Relaxed structures from a DFT study of interstitial B at the coincidence interface of tetragonal MoSi2(110) with Si-terminated 3C-SiC(111)

They can include metastable forms and reference structures, such as a clean host or a free molecule. Learned potentials proposed many of the starting structures, and made any amorphous part.

A slab (BC36Mo24Si84, net moment 1.8 μB), relaxed in r2SCAN with the first 30 atoms held:
145
Lattice="9.0347 0 0 4.4959 7.8367 0 0 0 34.61" pbc="T T F"
Si 11.976 5.209 14.015
Si 10.463 7.821 14.015
Si 9.02 0.008 14.079
Si 4.449 2.593 14.068
Si 10.499 2.619 14.06
Si 7.482 7.828 14.06
Si 7.46 2.6 14.18
Si 5.953 5.201 14.18
Si 8.967 5.21 14.155
C 2.943 1.721 14.632
C 11.991 6.961 14.568
C 5.921 1.676 14.744
C 4.386 4.327 14.744
C 7.457 4.336 14.736
C 10.523 4.35 14.737
C 8.995 6.988 14.737
C 9.022 1.736 14.808
C 5.981 6.987 14.808
Si 11.908 6.913 16.448
Si 2.877 1.683 16.521
Si 9.576 2.962 16.745
Si 7.32 6.857 16.745
Mo 5.128 0.347 16.794
Mo 0.604 0.366 16.828
Mo 2.838 4.3 16.794
Si 7.329 1.659 16.888
Si 5.136 2.991 16.867
Si 5.072 5.556 16.888
Si 9.637 5.598 16.912
Mo 7.377 4.289 16.978
B 5.976 1.734 5.489
Si 5.976 0.052 6.52
Si 4.517 2.576 6.51
Si 7.427 2.576 6.519
Si 10.483 2.608 6.487
Si 5.965 5.22 6.49
Si 8.973 5.213 6.489
Si 11.984 5.213 6.501
Si 7.455 7.823 6.477
Si 13.49 7.827 6.486
C 2.969 1.732 7.079
C 8.972 1.734 7.101
C 4.465 4.334 7.101
C 7.464 4.334 7.107
C 10.478 4.343 7.122
C 5.958 6.956 7.126
C 8.971 6.965 7.095
C 11.974 6.967 7.099
C 5.971 1.735 7.349
Si 2.964 1.729 8.998
Si 8.976 1.733 9.019
Si 4.466 4.339 9.023
Si 7.464 4.338 9.026
Si 10.475 4.34 9.022
Si 5.96 6.954 9.022
Si 8.963 6.958 9.014
Si 11.978 6.962 9.018
Si 5.972 1.734 9.136
C 1.459 0.864 9.636
C 2.954 3.465 9.636
C 4.453 6.085 9.647
C 10.469 6.083 9.639
C 4.447 0.853 9.676
C 7.494 0.854 9.692
C 5.968 3.489 9.713
C 8.968 3.471 9.668
C 7.463 6.077 9.662
Si 1.461 0.863 11.534
Si 4.454 0.853 11.549
Si 2.953 3.468 11.529
Si 10.466 6.08 11.533
Si 7.492 0.856 11.571
Si 5.97 3.484 11.603
Si 8.96 3.473 11.577
Si 4.455 6.087 11.55
Si 7.458 6.069 11.575
C 11.978 5.209 12.135
C 10.464 7.822 12.143
C 4.457 2.599 12.181
C 7.469 2.583 12.247
C 10.476 2.604 12.172
C 5.941 5.224 12.247
C 8.975 5.215 12.222
C 7.451 7.811 12.18
C 13.505 7.831 12.187
Si 1.708 1.006 18.998
Si 10.772 3.625 19.027
Si 8.491 7.564 19.027
Si 13.021 7.558 19.003
Si 6.226 0.984 19.063
Mo 3.974 2.318 19.076
Mo 8.499 2.322 19.105
Si 6.24 3.63 19.12
Si 3.938 4.935 19.063
Si 8.49 4.933 19.117
Mo 6.229 6.241 19.105
Mo 10.75 6.243 19.103
Mo 0.597 0.362 21.341
Mo 5.111 0.363 21.341
Si 2.858 1.672 21.312
Si 7.381 1.672 21.323
Si 5.085 2.962 21.323
Si 9.617 2.967 21.326
Mo 2.844 4.277 21.341
Si 5.109 5.595 21.323
Si 9.637 5.598 21.319
Si 7.345 6.89 21.326
Si 11.867 6.89 21.328
Mo 7.361 4.28 21.362
Si 1.715 1.01 23.586
Si 6.233 1.01 23.588
Mo 3.976 2.319 23.599
Mo 8.495 2.32 23.599
Si 6.237 3.629 23.596
Si 10.757 3.63 23.59
Si 3.964 4.928 23.588
Si 8.484 4.93 23.596
Mo 6.226 6.239 23.599
Mo 10.745 6.24 23.599
Si 8.488 7.549 23.59
Si 13.008 7.55 23.59
Mo 0.594 0.361 25.843
Mo 5.112 0.361 25.842
Mo 2.842 4.279 25.842
Mo 7.359 4.279 25.843
Si 2.865 1.676 25.874
Si 7.383 1.676 25.875
Si 5.087 2.963 25.875
Si 9.606 2.963 25.875
Si 5.113 5.595 25.875
Si 9.632 5.595 25.876
Si 7.336 6.882 25.875
Si 11.854 6.882 25.875
Mo 3.976 2.319 28.035
Mo 8.494 2.319 28.035
Mo 6.224 6.238 28.035
Mo 10.742 6.238 28.035
Si 1.694 0.997 28.109
Si 6.211 0.998 28.108
Si 6.259 3.641 28.109
Si 10.777 3.642 28.108
Si 3.942 4.916 28.108
Si 8.459 4.916 28.109
Si 8.507 7.56 28.108
Si 13.025 7.56 28.108

A slab (BC36Mo24Si84, net moment 8.6 μB), relaxed in r2SCAN with the first 30 atoms held:
145
Lattice="9.0347 0 0 4.4959 7.8367 0 0 0 34.61" pbc="T T F"
Si 11.976 5.209 14.015
Si 10.463 7.821 14.015
Si 9.02 0.008 14.079
Si 4.449 2.593 14.068
Si 10.499 2.619 14.06
Si 7.482 7.828 14.06
Si 7.46 2.6 14.18
Si 5.953 5.201 14.18
Si 8.967 5.21 14.155
C 2.943 1.721 14.632
C 11.991 6.961 14.568
C 5.921 1.676 14.744
C 4.386 4.327 14.744
C 7.457 4.336 14.736
C 10.523 4.35 14.737
C 8.995 6.988 14.737
C 9.022 1.736 14.808
C 5.981 6.987 14.808
Si 11.908 6.913 16.448
Si 2.877 1.683 16.521
Si 9.576 2.962 16.745
Si 7.32 6.857 16.745
Mo 5.128 0.347 16.794
Mo 0.604 0.366 16.828
Mo 2.838 4.3 16.794
Si 7.329 1.659 16.888
Si 5.136 2.991 16.867
Si 5.072 5.556 16.888
Si 9.637 5.598 16.912
Mo 7.377 4.289 16.978
Si 4.469 2.605 6.505
Si 7.476 2.604 6.509
Si 10.484 2.603 6.497
Si 5.964 5.213 6.509
Si 8.971 5.212 6.506
Si 11.987 5.212 6.515
Si 7.46 7.823 6.497
Si 10.472 7.828 6.515
Si 13.486 7.827 6.512
C 2.959 1.731 7.111
C 5.972 1.733 7.138
C 8.983 1.733 7.133
C 4.46 4.343 7.138
C 7.469 4.342 7.14
C 10.478 4.34 7.129
C 5.958 6.954 7.133
C 8.965 6.954 7.129
C 11.98 6.955 7.132
Si 2.959 1.73 9.01
Si 5.972 1.734 9.038
Si 8.982 1.734 9.032
Si 4.462 4.343 9.038
Si 7.467 4.341 9.04
Si 10.474 4.339 9.028
Si 5.959 6.953 9.032
Si 8.961 6.951 9.028
Si 11.979 6.955 9.033
C 4.46 0.86 9.647
C 2.951 3.466 9.647
C 10.469 6.08 9.649
C 1.459 0.862 9.651
C 7.481 0.861 9.663
C 5.968 3.473 9.685
C 8.97 3.472 9.678
C 4.455 6.086 9.663
C 7.46 6.077 9.678
Si 1.461 0.863 11.542
Si 4.463 0.858 11.535
Si 2.951 3.469 11.535
Si 10.466 6.078 11.539
Si 7.483 0.861 11.558
Si 5.969 3.474 11.591
Si 8.961 3.474 11.582
Si 4.456 6.087 11.558
Si 7.458 6.069 11.582
C 11.978 5.209 12.14
C 10.464 7.823 12.14
C 4.457 2.598 12.178
C 7.468 2.582 12.243
C 10.475 2.604 12.176
C 5.941 5.218 12.243
C 8.975 5.215 12.227
C 7.457 7.815 12.176
C 13.499 7.835 12.183
Si 1.71 1.005 18.996
Si 10.775 3.625 19.025
Si 8.492 7.564 19.026
Si 13.023 7.557 19
Si 6.226 0.984 19.059
Mo 3.976 2.317 19.081
Mo 8.501 2.32 19.106
Si 6.241 3.63 19.118
Si 3.941 4.934 19.062
Si 8.489 4.932 19.115
Mo 6.23 6.24 19.109
Mo 10.752 6.242 19.105
Mo 0.601 0.362 21.348
Mo 5.115 0.361 21.348
Si 2.864 1.671 21.312
Si 7.381 1.669 21.31
Si 5.089 2.961 21.329
Si 9.621 2.964 21.32
Mo 2.85 4.278 21.346
Si 5.113 5.592 21.329
Si 9.64 5.597 21.314
Si 7.346 6.887 21.325
Si 11.875 6.89 21.314
Mo 7.363 4.276 21.366
Si 1.725 0.996 23.585
Si 6.239 1.011 23.59
Mo 3.983 2.317 23.611
Mo 8.501 2.319 23.596
Si 6.248 3.628 23.62
Si 10.776 3.63 23.572
Si 3.964 4.924 23.612
Si 8.476 4.925 23.577
Mo 6.229 6.237 23.612
Mo 10.75 6.236 23.596
Si 13.012 7.544 23.591
Si 8.488 7.558 23.59
Si 9.65 2.821 25.743
Si 9.601 5.731 25.745
Mo 0.591 0.347 25.853
Mo 5.128 0.368 25.852
Si 2.886 1.663 25.909
Si 7.378 1.676 25.887
Si 5.088 2.978 25.881
Mo 2.825 4.261 25.866
Mo 7.39 4.29 25.866
Si 5.126 5.573 25.882
Si 7.328 6.888 25.91
Si 11.873 6.876 25.887
B 9.625 4.275 27.141
Mo 4.034 2.278 28.04
Mo 8.536 2.409 28.003
Mo 10.715 6.143 28.003
Mo 6.181 6.272 28.041
Si 6.238 3.619 28.135
Si 3.976 4.93 28.135
Si 1.692 0.993 28.166
Si 6.237 0.957 28.161
Si 8.523 7.557 28.165
Si 13.013 7.594 28.161
Si 10.985 3.583 28.555
Si 8.264 4.966 28.555

A slab (BC36Mo24Si84, net moment 5.6 μB), relaxed in r2SCAN with the first 30 atoms held:
145
Lattice="9.0347 0 0 4.4959 7.8367 0 0 0 34.61" pbc="T T F"
Si 11.976 5.209 14.015
Si 10.463 7.821 14.015
Si 9.02 0.008 14.079
Si 4.449 2.593 14.068
Si 10.499 2.619 14.06
Si 7.482 7.828 14.06
Si 7.46 2.6 14.18
Si 5.953 5.201 14.18
Si 8.967 5.21 14.155
C 2.943 1.721 14.632
C 11.991 6.961 14.568
C 5.921 1.676 14.744
C 4.386 4.327 14.744
C 7.457 4.336 14.736
C 10.523 4.35 14.737
C 8.995 6.988 14.737
C 9.022 1.736 14.808
C 5.981 6.987 14.808
Si 11.908 6.913 16.448
Si 2.877 1.683 16.521
Si 9.576 2.962 16.745
Si 7.32 6.857 16.745
Mo 5.128 0.347 16.794
Mo 0.604 0.366 16.828
Mo 2.838 4.3 16.794
Si 7.329 1.659 16.888
Si 5.136 2.991 16.867
Si 5.072 5.556 16.888
Si 9.637 5.598 16.912
Mo 7.377 4.289 16.978
Si 10.259 4.47 5.123
Si 4.476 2.598 6.476
Si 7.502 2.637 6.519
Si 10.473 2.64 6.536
Si 6.012 5.212 6.529
Si 11.945 5.203 6.55
Si 7.485 7.779 6.515
Si 10.454 7.784 6.523
Si 13.489 7.823 6.497
B 8.975 5.209 6.867
C 2.962 1.729 7.09
C 5.981 1.726 7.115
C 8.989 1.728 7.124
C 4.46 4.339 7.112
C 7.581 4.4 7.119
C 8.97 6.824 7.111
C 5.958 6.953 7.13
C 11.986 6.95 7.125
C 10.355 4.41 7.232
Si 2.958 1.73 9.001
Si 5.974 1.731 9.022
Si 8.984 1.733 9.031
Si 4.459 4.341 9.026
Si 7.474 4.344 9.031
Si 8.962 6.941 9.021
Si 5.961 6.951 9.035
Si 11.979 6.952 9.032
Si 10.458 4.348 9.08
C 1.461 0.861 9.648
C 4.46 0.857 9.63
C 2.948 3.466 9.643
C 7.482 0.859 9.655
C 5.968 3.473 9.666
C 8.961 3.465 9.698
C 4.455 6.083 9.659
C 7.46 6.076 9.683
C 10.47 6.089 9.671
Si 1.462 0.863 11.541
Si 4.463 0.857 11.527
Si 2.951 3.468 11.536
Si 10.466 6.083 11.55
Si 7.482 0.861 11.555
Si 5.969 3.474 11.583
Si 8.956 3.47 11.592
Si 4.456 6.085 11.557
Si 7.458 6.069 11.583
C 11.978 5.208 12.141
C 10.464 7.827 12.141
C 4.458 2.597 12.172
C 7.464 2.58 12.243
C 10.475 2.604 12.177
C 5.941 5.216 12.24
C 8.975 5.215 12.23
C 7.458 7.815 12.174
C 13.498 7.834 12.18
Si 1.709 1.006 18.997
Si 10.773 3.625 19.027
Si 8.492 7.565 19.027
Si 13.022 7.558 19.003
Si 6.227 0.985 19.062
Mo 3.975 2.318 19.075
Mo 8.5 2.322 19.104
Si 6.241 3.631 19.12
Si 3.939 4.935 19.062
Si 8.491 4.934 19.116
Mo 6.229 6.242 19.104
Mo 10.751 6.243 19.103
Mo 0.599 0.363 21.341
Mo 5.113 0.364 21.341
Si 2.86 1.672 21.312
Si 7.383 1.673 21.322
Si 5.087 2.962 21.323
Si 9.618 2.967 21.325
Mo 2.846 4.278 21.341
Si 5.111 5.595 21.322
Si 9.639 5.599 21.319
Si 7.346 6.89 21.325
Si 11.869 6.89 21.328
Mo 7.363 4.281 21.361
Si 1.717 1.011 23.585
Si 6.236 1.011 23.588
Mo 3.978 2.32 23.598
Mo 8.498 2.321 23.599
Si 6.239 3.63 23.596
Si 10.76 3.631 23.59
Si 3.966 4.929 23.588
Si 8.486 4.931 23.595
Mo 6.228 6.24 23.599
Mo 10.748 6.241 23.598
Si 8.49 7.55 23.59
Si 13.01 7.551 23.589
Mo 0.597 0.362 25.842
Mo 5.115 0.362 25.841
Mo 2.845 4.28 25.841
Mo 7.362 4.28 25.842
Si 2.868 1.677 25.873
Si 7.386 1.677 25.874
Si 5.09 2.964 25.874
Si 9.609 2.965 25.873
Si 5.116 5.596 25.874
Si 9.635 5.596 25.875
Si 7.339 6.883 25.873
Si 11.857 6.883 25.873
Mo 3.979 2.32 28.034
Mo 8.497 2.321 28.034
Mo 6.227 6.239 28.034
Mo 10.745 6.239 28.034
Si 1.696 0.999 28.108
Si 6.215 0.998 28.108
Si 6.262 3.643 28.107
Si 10.78 3.642 28.107
Si 3.945 4.916 28.108
Si 8.462 4.918 28.108
Si 8.511 7.561 28.107
Si 13.027 7.562 28.107
